Relaxed structures from a DFT study of interstitial H near the interface of amorphous HfO2 on amorphous InGaZn4O7

They can include metastable forms and reference structures, such as a clean host or a free molecule. Learned potentials proposed many of the starting structures, and made any amorphous part.

A periodic cell (Ga11HHf40In11O157Zn44, charge +1), relaxed in r2SCAN:
264
Lattice="11 0 0 0 11 0 0 0 26.5684" pbc="T T T"
O 4.387 8.645 0.121
H 4.28 2.934 0.497
O 10.948 7.112 0.561
O 2.957 6.494 0.677
In 1.341 2.537 0.844
O 6.774 8.992 0.885
O 9.713 9.479 0.873
Zn 7.356 7.137 1.127
Zn 0.131 10.781 1.055
O 6.187 5.575 1.339
O 1.877 9.991 1.356
Zn 6.074 1.715 1.451
O 1.295 4.5 1.493
Zn 2.867 8.387 1.465
O 5.144 10.992 1.501
In 8.013 10.479 1.615
Zn 4.435 6.051 1.983
Zn 3.304 0.097 2.119
O 10.833 1.552 2.05
Zn 10.178 7.913 2.193
O 7.831 1.386 2.421
O 2.612 1.9 2.425
O 5.383 3.208 2.466
Zn 5.521 9.159 2.484
O 8.881 4.114 2.687
Zn 6.897 4.353 2.712
Ga 9.305 2.363 2.84
O 8.428 7.266 2.787
O 4.226 7.823 2.878
Zn 1.488 5.188 3.24
O 3.482 5.418 3.611
O 7.027 9.932 3.573
Zn 1.012 1.851 3.723
In 3.757 3.212 3.714
O 0.119 6.518 3.652
O 10.267 9.19 3.904
O 3.971 10.625 3.98
In 9.036 5.717 4.126
Zn 5.786 0.237 4.37
O 1.746 3.532 4.446
Zn 8.214 8.714 4.486
O 9.995 1.895 4.554
O 7.071 4.893 4.612
Ga 3.614 7.044 4.627
O 2.193 8.37 4.556
Zn 10.164 10.949 4.74
Ga 0.407 7.969 4.767
O 5.056 2.086 5.003
O 1.279 0.311 5.086
Ga 2.749 10.045 5.158
Zn 6.391 3.376 5.506
O 8.279 7.201 5.672
O 5.061 7.401 5.705
Zn 1.062 4.705 5.917
O 10.059 4.977 5.86
Zn 9.581 3.088 6.139
Zn 6.528 6.159 6.102
O 8.889 10.384 6.092
O 2.404 6.118 6.239
O 6.013 10.867 6.365
Ga 1.192 1.376 6.634
O 0.101 7.95 6.572
Zn 4.684 1.333 6.748
O 7.784 2.433 6.733
Zn 5.375 9.003 6.74
Ga 7.698 0.513 6.928
O 0.485 3.027 6.933
O 5.358 4.52 6.88
O 3.308 9.507 6.87
In 9.474 6.591 7.33
O 2.864 1.148 7.38
Zn 10.216 9.584 7.372
Zn 3.718 5.32 7.48
Zn 2.001 7.69 7.543
O 0.081 0.342 7.687
O 7.635 5.543 7.969
O 6.358 8.363 8.34
In 6.585 3.675 8.429
O 5.239 2.035 8.489
Ga 2.68 10.484 8.453
O 7.708 0.288 8.74
Zn 0.658 3.909 8.729
O 10.697 5.589 8.732
O 9.412 8.407 8.746
O 3.493 6.923 8.835
O 1.454 9.129 8.811
O 2.621 4.172 8.877
Zn 3.328 2.38 9.2
Ga 0.242 0.95 9.431
Zn 4.645 8.378 9.441
Zn 5.756 0.563 9.614
In 6.748 6.481 9.605
O 4.205 10.272 9.583
O 2.049 0.802 9.813
O 10.685 2.622 9.815
In 7.721 9.365 9.793
O 5.354 4.916 10.024
In 10.961 8.965 10.308
Zn 8.278 1.374 10.421
O 7.376 3.14 10.408
In 3.296 5.533 10.444
O 10.11 10.9 10.375
Ga 10.293 5.938 10.467
O 8.44 6.141 10.878
O 6.058 8.018 10.851
O 4.082 2.116 11.031
O 6.912 0.005 11.088
O 0.559 7.131 11.061
Zn 5.58 3.374 11.362
In 3.332 0.007 11.517
O 8.948 8.885 11.496
Zn 8.424 4.29 11.638
O 10.425 4.574 11.726
Zn 10.779 2.648 11.773
O 1.589 9.817 11.914
O 2.295 4.609 12.073
O 3.715 6.909 12.088
Zn 2.073 7.978 12.167
Zn 9.421 10.648 12.237
O 9.09 1.62 12.286
Zn 2.753 2.685 12.397
Zn 8.302 7.406 12.544
Ga 5.172 7.966 12.563
O 4.709 9.756 12.579
Zn 6.379 10.793 12.933
O 1.024 1.846 12.979
Zn 0.577 5.462 13.067
O 5.147 4.026 13.162
O 6.545 7.039 13.413
O 3.715 0.962 13.451
O 8.185 4.122 13.565
Zn 3.494 5.143 13.602
Zn 1.046 10.891 13.686
O 6.544 1.625 13.777
O 1.389 7.138 13.767
Ga 8.272 2.289 13.852
O 9.544 6.684 13.882
O 10.21 9.996 13.872
Zn 6.483 5.1 13.976
Zn 10.745 8.144 14.312
O 7.156 9.598 14.278
O 2.962 3.229 14.403
O 10.941 4.292 14.64
Zn 4.075 10.279 14.591
Hf 4.811 2.247 14.674
O 4.513 8.226 14.721
O 2.178 9.75 14.881
Hf 1.147 2.717 14.991
O 9.305 1.539 15.178
Hf 9.283 5.276 15.338
O 3.113 5.777 15.426
Hf 2.572 7.733 15.409
Hf 8.735 10.345 15.36
Hf 6.5 7.855 15.518
O 0.975 0.886 15.617
O 7.261 5.908 15.613
O 4.762 0.698 16.016
O 5.123 3.782 16.034
O 0.635 7.958 16.146
O 8.458 8.363 16.111
O 8.203 3.779 16.24
O 7.531 0.47 16.549
O 10.238 10.02 16.616
O 1.847 3.331 16.826
Hf 1.3 10.287 16.861
O 5.365 6.556 17.018
O 5.864 9.099 17.01
Hf 3.404 4.649 17.102
O 9.809 6.035 17.132
Hf 8.736 2.075 17.211
O 2.887 8.77 17.19
Hf 6.599 4.718 17.371
Hf 10.078 8.047 17.442
Hf 5.837 0.063 17.66
O 1.938 0.692 18.098
O 10.254 3.518 18.067
Hf 4.455 7.92 18.186
O 10.141 1.036 18.309
O 7.24 2.85 18.325
O 2.965 6.212 18.323
Hf 0.911 2.305 18.518
O 4.885 4.252 18.504
O 0.314 9.388 18.636
O 7.681 5.825 18.764
O 8.749 8.648 18.928
O 7.477 0.257 19.016
O 4.722 9.87 18.973
O 5.086 1.48 19.226
Hf 9.569 5.098 19.189
O 2.308 3.77 19.266
O 0.292 6.832 19.348
Hf 9.351 10.597 19.563
O 5.615 7.392 19.824
Hf 4.184 3.214 20.091
Hf 1.848 5.653 20.091
Hf 7.195 1.967 20.294
Hf 7.65 7.626 20.26
O 8.633 3.618 20.381
Hf 1.048 8.732 20.352
O 0.616 1.98 20.529
O 2.745 7.559 20.623
O 2.388 10.272 20.573
Hf 4.35 10.945 20.57
O 10.938 4.651 20.745
O 8.963 1.1 20.857
O 8.976 6.373 20.956
O 5.897 3.385 21.128
O 10.87 10.318 21.054
O 3.324 1.639 21.212
O 3.605 5.026 21.183
O 8.337 9.498 21.303
O 6.158 0.503 21.449
Hf 9.991 2.721 21.574
Hf 4.681 7.342 21.657
Hf 1.556 0.674 21.814
O 4.722 9.409 21.893
O 6.712 7.928 22.137
O 10.949 7.967 22.066
O 1.408 5.924 22.32
Hf 10.23 5.873 22.473
O 7.89 2.526 22.713
O 5.728 5.853 22.676
Hf 6.643 9.977 22.657
Hf 9.892 9.836 22.856
O 10.838 1.148 22.952
O 1.822 3.278 23.041
Hf 6.553 4.043 22.978
O 1.604 9.717 23.044
O 10.339 3.92 23.211
Hf 3.018 4.734 23.151
O 3.558 7.253 23.367
O 8.274 5.441 23.48
Hf 1.532 7.703 23.456
O 4.645 3.477 23.646
O 8.277 10.845 23.598
O 2.329 0.965 23.783
O 8.846 8.223 23.769
Hf 7.108 7.068 24.091
O 5.713 0.686 24.302
Hf 0.557 2.463 24.482
O 10.97 6.694 24.488
O 6.098 8.926 24.484
Hf 7.778 1.495 24.648
Hf 3.965 1.829 24.694
O 10.752 9.658 24.762
Zn 9.153 4.125 24.899
O 2.491 5.643 24.899
O 7.141 3.537 25.015
O 9.548 2.117 25.122
Hf 1.808 10.4 25.059
O 5.6 6.157 25.268
O 2.12 8.38 25.294
Hf 3.896 7.171 25.49
Hf 9.845 8.068 25.649
O 3.654 0.028 25.734
O 2.432 2.838 25.653
O 0.025 4.076 25.775
O 8.177 6.984 25.918
O 0.769 0.876 26.041
Hf 5.557 10.21 26.052
Zn 6.027 4.506 26.269
O 7.234 0.511 26.41
O 4.985 2.716 26.44
Hf 1.105 5.654 26.42

A periodic cell (Ga11HHf40In11O157Zn44, charge -1), relaxed in r2SCAN:
264
Lattice="11 0 0 0 11 0 0 0 26.5684" pbc="T T T"
O 4.379 8.61 0.107
O 10.923 7.075 0.522
O 2.912 6.505 0.63
O 6.796 8.903 0.834
In 1.519 2.47 0.867
O 9.767 9.448 0.854
Zn 7.343 7.035 1.084
Zn 0.195 10.756 1.085
O 6.11 5.488 1.328
O 1.286 4.453 1.419
Zn 2.847 8.415 1.415
Zn 5.93 1.776 1.492
In 8.02 10.448 1.513
O 5.211 10.94 1.516
O 1.906 10.025 1.608
Zn 4.377 6.083 1.929
O 10.908 1.553 2.026
O 7.901 1.418 2.094
Zn 10.143 7.861 2.17
Zn 3.41 0.096 2.26
Zn 5.601 9.07 2.437
O 2.683 1.901 2.513
Ga 9.324 2.327 2.748
O 8.904 4.092 2.668
Zn 6.935 4.385 2.678
O 8.41 7.15 2.757
O 4.211 7.857 2.832
O 5.532 3.051 2.902
Zn 1.398 5.205 3.146
O 3.398 5.477 3.543
O 7.123 9.812 3.493
O 0.103 6.563 3.615
Zn 0.995 1.838 3.731
In 3.67 3.326 3.823
O 10.235 9.181 3.894
In 9.043 5.651 4.145
O 4.09 10.818 4.162
O 1.596 3.604 4.348
Zn 6.009 0.131 4.405
H 7.039 1.431 4.532
O 9.964 1.858 4.5
O 2.211 8.435 4.535
Zn 8.252 8.628 4.496
Ga 3.583 7.075 4.584
O 7.097 4.744 4.672
Ga 0.427 8.008 4.733
Zn 10.121 10.935 4.739
Zn 6.454 2.924 4.901
O 1.291 0.307 5.094
Ga 2.799 10.085 5.199
O 5.094 7.454 5.541
O 4.631 2.932 5.607
O 8.254 7.108 5.685
O 10.112 4.951 5.841
Zn 1.11 4.711 5.902
Zn 6.463 6.108 5.956
Zn 9.629 3.056 6.13
O 8.875 10.308 6.096
O 2.459 6.112 6.229
O 5.974 10.869 6.431
O 0.106 7.932 6.536
Ga 1.21 1.356 6.654
Zn 4.685 1.387 6.696
Zn 5.352 8.973 6.711
O 7.926 2.347 6.826
Ga 7.712 0.46 6.943
O 0.548 3.028 6.917
O 3.303 9.44 6.89
In 9.531 6.531 7.329
O 2.876 1.071 7.386
Zn 10.243 9.564 7.396
O 5.628 5.197 7.515
Zn 3.737 5.354 7.533
Zn 1.936 7.647 7.584
O 0.024 0.374 7.674
In 6.823 3.549 8.255
O 8.114 5.259 8.264
O 6.355 8.265 8.253
O 5.294 2.069 8.477
Ga 2.683 10.449 8.46
Zn 0.712 3.935 8.718
O 10.942 5.714 8.726
O 9.418 8.378 8.746
O 7.689 0.182 8.753
O 1.37 9.161 8.78
O 2.681 4.161 8.871
O 3.376 6.966 8.904
Zn 3.381 2.37 9.182
Ga 0.254 0.953 9.426
In 6.649 6.303 9.363
Zn 4.645 8.342 9.377
Zn 5.762 0.539 9.556
O 4.215 10.241 9.572
O 2.059 0.779 9.808
O 10.754 2.645 9.792
In 7.674 9.253 9.782
O 5.302 5.001 10.338
In 10.926 8.971 10.327
Zn 8.226 1.314 10.434
O 7.353 3.089 10.379
Ga 10.249 5.955 10.405
O 10.116 10.926 10.389
In 3.275 5.534 10.483
O 6.072 7.935 10.73
O 8.405 6.178 10.836
O 4.055 2.092 11.043
O 0.469 7.149 11.145
O 6.86 10.964 11.085
Zn 5.565 3.352 11.346
Zn 8.366 4.315 11.547
O 8.915 8.905 11.497
In 3.342 10.988 11.508
Zn 10.738 2.665 11.747
O 10.375 4.582 11.672
O 1.58 9.821 11.915
O 2.239 4.612 12.089
O 3.672 6.911 12.144
Zn 2.042 7.982 12.193
Zn 9.389 10.653 12.236
O 9.065 1.616 12.28
Zn 2.711 2.683 12.368
Ga 5.196 7.926 12.397
Zn 8.285 7.363 12.476
O 4.693 9.69 12.558
Zn 6.335 10.785 12.93
O 0.989 1.841 12.953
Zn 0.516 5.489 13.015
O 5.113 3.983 13.205
O 6.508 7.071 13.384
O 3.717 0.91 13.457
O 8.151 4.136 13.507
Zn 3.463 5.127 13.607
Zn 1.032 10.886 13.665
O 6.522 1.617 13.78
Ga 8.241 2.307 13.828
O 1.353 7.136 13.792
Zn 6.453 5.122 13.904
O 9.51 6.692 13.86
O 10.185 9.999 13.872
Zn 10.71 8.145 14.307
O 7.11 9.618 14.297
O 2.918 3.193 14.378
O 10.894 4.291 14.605
Zn 4.057 10.253 14.601
Hf 4.78 2.246 14.662
O 4.471 8.257 14.835
O 2.142 9.744 14.882
Hf 1.093 2.71 14.96
O 9.281 1.562 15.16
Hf 9.237 5.277 15.296
O 3.077 5.764 15.432
Hf 2.546 7.727 15.421
Hf 8.708 10.354 15.351
Hf 6.464 7.871 15.495
O 0.936 0.879 15.594
O 7.213 5.912 15.566
O 4.743 0.698 16.024
O 5.061 3.761 16.057
O 8.441 8.363 16.083
O 8.154 3.783 16.207
O 0.603 7.989 16.153
O 7.512 0.487 16.539
O 10.19 10.034 16.632
O 1.801 3.324 16.793
Hf 1.26 10.281 16.843
O 5.354 6.562 17.016
O 5.88 9.103 17.034
Hf 3.359 4.636 17.107
O 9.772 6.036 17.089
Hf 8.704 2.094 17.198
O 2.846 8.78 17.21
Hf 6.562 4.734 17.344
Hf 10.041 8.043 17.433
Hf 5.821 0.074 17.652
O 10.227 3.531 18.036
O 1.905 0.694 18.072
Hf 4.442 7.938 18.166
O 10.116 1.055 18.293
O 7.219 2.872 18.318
O 2.939 6.227 18.31
Hf 0.881 2.306 18.493
O 4.864 4.285 18.503
O 0.275 9.39 18.64
O 7.659 5.832 18.736
O 8.705 8.66 18.9
O 7.462 0.281 19.006
O 4.694 9.886 18.961
O 5.067 1.493 19.205
O 2.289 3.792 19.21
Hf 9.548 5.114 19.159
O 0.242 6.818 19.297
Hf 9.329 10.601 19.54
O 5.581 7.399 19.813
Hf 4.163 3.229 20.068
Hf 1.812 5.672 20.062
Hf 7.619 7.643 20.248
Hf 7.182 1.981 20.3
O 8.627 3.627 20.36
Hf 1.037 8.779 20.356
O 0.604 1.99 20.504
O 2.706 7.563 20.619
O 2.364 10.314 20.555
Hf 4.33 10.968 20.552
O 10.92 4.66 20.719
O 8.954 1.107 20.839
O 8.953 6.388 20.924
O 10.841 10.34 21.038
O 5.867 3.406 21.105
O 3.306 1.671 21.173
O 3.546 5 21.184
O 8.306 9.493 21.27
O 6.137 0.506 21.428
Hf 9.984 2.729 21.549
Hf 4.651 7.345 21.653
Hf 1.561 0.724 21.833
O 4.694 9.416 21.861
O 10.922 7.98 22.04
O 6.682 7.928 22.125
O 1.372 5.927 22.304
Hf 10.194 5.875 22.446
O 7.829 2.523 22.656
O 5.683 5.857 22.669
Hf 6.594 9.983 22.655
Hf 9.859 9.855 22.826
O 10.821 1.136 22.948
O 1.69 3.234 22.947
Hf 6.505 4.042 22.967
O 1.608 9.725 22.982
Hf 2.919 4.653 23.125
O 10.26 3.93 23.18
O 8.227 5.459 23.42
O 3.533 7.302 23.351
Hf 1.504 7.712 23.437
O 8.251 10.873 23.517
O 4.585 3.464 23.65
O 2.379 0.989 23.771
O 8.79 8.255 23.773
Hf 7.075 7.052 24.085
O 5.683 0.625 24.254
O 10.933 6.712 24.447
Hf 0.498 2.462 24.495
O 6.026 8.88 24.459
Hf 7.734 1.476 24.628
O 10.753 9.649 24.706
O 2.445 5.66 24.838
Hf 4.048 1.872 24.89
Zn 9.088 4.132 24.876
O 7.129 3.541 24.968
Hf 1.818 10.434 24.969
O 9.512 2.086 25.097
O 5.571 6.112 25.277
O 2.11 8.416 25.27
Hf 3.877 7.162 25.449
O 2.358 2.909 25.585
Hf 9.828 8.073 25.623
O 10.931 4.114 25.696
O 3.631 0.013 25.777
O 8.182 6.932 25.886
O 0.798 0.857 26.041
Hf 5.547 10.17 26.031
O 7.305 0.291 26.239
Zn 5.857 4.377 26.242
Hf 1.066 5.616 26.369
O 5.05 2.598 26.482

A periodic cell (Ga11HHf40In11O157Zn44, charge -1), relaxed in r2SCAN:
264
Lattice="11 0 0 0 11 0 0 0 26.5684" pbc="T T T"
O 4.439 8.607 0.06
In 2.469 2.7 0.574
O 2.966 6.442 0.606
O 10.962 7.108 0.605
H 6.964 3.197 0.907
O 6.764 9.047 0.943
O 9.684 9.51 0.935
Zn 0.102 10.934 0.98
O 1.879 10.012 1.107
Zn 7.298 7.178 1.167
O 1.467 4.38 1.309
Zn 2.836 8.366 1.288
Zn 5.819 1.967 1.382
O 6.119 5.669 1.361
O 5.154 0.097 1.489
In 7.985 10.583 1.695
Zn 4.329 5.885 2.001
Zn 3.296 0.021 2.086
Zn 10.137 7.952 2.215
O 10.346 1.05 2.383
O 2.502 1.79 2.442
O 4.987 3.475 2.447
Zn 5.495 9.153 2.529
Zn 6.813 4.277 2.589
O 7.422 1.332 2.844
O 8.833 3.999 2.758
O 8.425 7.213 2.801
O 4.147 7.83 2.755
Ga 9.024 2.233 3.082
Zn 1.379 5.128 3.074
Zn 0.81 1.843 3.506
O 7.022 9.811 3.582
O 3.291 5.49 3.676
O 0.087 6.436 3.677
In 3.562 3.209 3.834
O 10.261 9.1 3.946
O 4.034 10.571 3.913
In 8.956 5.643 4.112
Zn 5.911 0.377 4.185
O 1.53 3.5 4.35
O 6.951 4.864 4.529
Ga 3.608 7.166 4.464
Zn 8.216 8.644 4.492
O 2.165 8.395 4.617
Zn 10.159 10.933 4.615
O 9.879 1.897 4.735
Ga 0.402 7.884 4.792
O 1.285 0.342 5.021
O 4.948 2.116 5.012
Ga 2.764 10.103 5.114
Zn 6.3 3.385 5.502
O 4.981 7.446 5.636
O 8.163 7.144 5.699
Zn 0.931 4.671 5.866
O 9.943 4.963 5.887
Zn 6.411 6.161 5.977
O 8.893 10.389 6.051
Zn 9.505 3.092 6.239
O 6.042 10.898 6.245
O 2.194 6.005 6.437
Ga 1.137 1.382 6.569
O 0.003 7.899 6.58
Zn 4.631 1.218 6.712
Zn 5.388 9.047 6.663
O 7.695 2.448 6.771
O 3.42 9.708 6.817
Ga 7.691 0.51 6.883
O 5.35 4.595 6.901
O 0.432 3.018 6.961
In 9.402 6.555 7.334
Zn 10.164 9.572 7.323
O 2.802 1.229 7.381
Zn 3.655 5.285 7.482
O 0.109 0.292 7.67
Zn 1.769 7.457 7.705
O 7.687 5.45 8.079
O 6.328 8.349 8.293
In 6.564 3.637 8.424
Ga 2.659 10.47 8.406
O 5.212 2.002 8.452
O 7.692 0.259 8.706
Zn 0.673 3.925 8.72
O 10.754 5.646 8.73
O 9.388 8.409 8.744
O 1.469 9.067 8.784
O 2.623 4.14 8.937
O 3.469 6.88 8.881
Zn 3.31 2.335 9.171
Ga 0.243 0.946 9.395
Zn 4.62 8.356 9.378
Zn 5.747 0.537 9.573
In 6.736 6.448 9.609
O 4.192 10.25 9.563
O 2.038 0.743 9.805
O 10.695 2.616 9.8
In 7.692 9.341 9.772
O 5.366 4.873 10.061
In 10.951 8.969 10.281
Zn 8.276 1.328 10.415
O 7.371 3.089 10.417
O 10.112 10.907 10.367
In 3.325 5.49 10.477
Ga 10.291 5.933 10.466
O 6.047 8.001 10.817
O 8.444 6.129 10.894
O 4.071 2.084 11.023
O 0.531 7.146 11.077
O 6.891 10.986 11.068
Zn 5.585 3.317 11.377
O 8.935 8.889 11.486
In 3.346 10.974 11.502
Zn 8.427 4.259 11.614
O 10.432 4.552 11.708
Zn 10.777 2.619 11.757
O 1.601 9.791 11.91
O 2.296 4.59 12.1
O 3.726 6.885 12.112
Zn 2.072 7.947 12.164
Zn 9.439 10.625 12.247
O 9.092 1.588 12.293
Zn 2.751 2.653 12.387
Zn 8.332 7.399 12.541
Ga 5.189 7.944 12.545
O 4.73 9.73 12.575
Zn 6.398 10.776 12.932
O 1.024 1.808 12.96
Zn 0.58 5.433 13.066
O 5.153 4.003 13.175
O 6.569 7.034 13.399
O 3.733 0.926 13.453
O 8.19 4.095 13.543
Zn 3.487 5.099 13.645
Zn 1.067 10.852 13.682
O 6.548 1.609 13.782
O 1.41 7.102 13.773
Ga 8.281 2.263 13.865
O 9.566 6.659 13.874
O 10.23 9.959 13.88
Zn 6.497 5.092 13.951
Zn 10.769 8.108 14.342
O 7.191 9.591 14.283
O 2.959 3.187 14.379
O 10.939 4.251 14.62
Zn 4.098 10.255 14.591
Hf 4.813 2.229 14.689
O 4.545 8.206 14.73
O 2.201 9.714 14.874
Hf 1.144 2.675 14.978
O 9.331 1.516 15.182
Hf 9.283 5.239 15.32
Hf 2.61 7.7 15.409
Hf 8.772 10.309 15.39
O 3.116 5.741 15.471
Hf 6.534 7.844 15.527
O 0.996 0.843 15.611
O 7.267 5.884 15.593
O 4.784 0.674 16.024
O 5.096 3.749 16.063
O 8.488 8.331 16.12
O 8.193 3.742 16.215
O 0.678 7.917 16.158
O 7.555 0.446 16.557
O 10.283 9.96 16.634
O 1.856 3.291 16.789
Hf 1.339 10.241 16.863
O 5.408 6.556 17.024
O 5.906 9.092 17.026
O 9.823 6 17.09
Hf 8.746 2.06 17.228
Hf 3.392 4.627 17.174
O 2.936 8.745 17.177
Hf 6.616 4.706 17.38
Hf 10.14 7.991 17.486
Hf 5.859 0.064 17.684
O 10.266 3.489 18.04
O 1.98 0.649 18.089
Hf 4.505 7.912 18.193
O 10.168 0.993 18.273
O 7.265 2.858 18.34
O 3.009 6.229 18.389
Hf 0.924 2.257 18.481
O 4.912 4.268 18.524
O 7.718 5.811 18.745
O 0.406 9.327 18.655
O 8.794 8.64 18.935
O 7.511 0.279 19.028
O 4.722 9.869 18.978
O 5.096 1.467 19.21
O 2.336 3.779 19.173
Hf 9.616 5.096 19.175
O 0.248 6.745 19.268
Hf 9.372 10.597 19.599
O 5.64 7.411 19.855
Hf 4.193 3.209 20.106
Hf 1.834 5.612 20.137
Hf 7.251 1.991 20.337
Hf 7.684 7.644 20.293
O 8.706 3.621 20.377
Hf 1.095 8.772 20.419
O 0.63 1.914 20.453
Hf 4.385 10.961 20.586
O 10.986 4.627 20.723
O 2.429 10.275 20.707
O 2.716 7.499 20.761
O 9.024 1.129 20.854
O 8.983 6.356 20.976
O 5.931 3.43 21.069
O 10.89 10.32 21.076
O 3.363 1.651 21.212
O 3.467 4.822 21.286
O 8.363 9.505 21.285
O 6.193 0.528 21.45
Hf 10.09 2.755 21.564
Hf 4.714 7.371 21.716
Hf 1.568 0.755 21.894
O 4.812 9.431 21.878
O 0.013 7.911 22.042
O 6.775 7.928 22.178
O 1.378 5.817 22.39
Hf 10.19 5.92 22.543
O 5.725 5.875 22.646
Hf 6.728 9.986 22.649
O 7.854 2.54 22.669
O 1.465 2.971 22.706
O 10.793 1.08 23.017
Hf 6.487 4.056 22.958
Hf 10.029 9.871 22.957
O 10.228 3.956 23.209
Hf 2.719 4.375 23.211
O 1.395 9.697 23.15
O 3.667 7.511 23.436
O 4.57 3.397 23.48
O 8.259 5.484 23.537
Hf 1.614 7.638 23.475
O 8.345 10.875 23.569
O 2.464 0.849 23.781
O 8.942 8.257 23.806
O 5.792 0.649 24.249
Hf 7.142 7.104 24.161
O 10.978 6.776 24.511
O 6.21 8.967 24.499
Hf 7.773 1.491 24.631
Hf 4.111 1.737 24.625
Hf 0.406 2.479 24.552
O 2.44 5.763 24.748
O 7.003 3.477 24.926
Zn 9.046 4.173 24.921
O 10.705 9.859 24.977
O 2.355 3.171 25.062
O 9.497 2.152 25.232
Hf 1.836 10.398 25.17
O 5.659 6.085 25.266
O 2.094 8.369 25.339
Hf 3.964 7.111 25.463
O 10.911 4.226 25.658
Hf 9.868 8.156 25.732
O 3.73 10.985 25.732
O 8.189 7.086 25.974
O 1.015 1.129 26.139
Hf 5.621 10.193 26.099
Hf 1.076 5.679 26.331
O 7.318 0.476 26.39
O 4.509 2.616 26.415
Zn 6.025 4.346 26.407
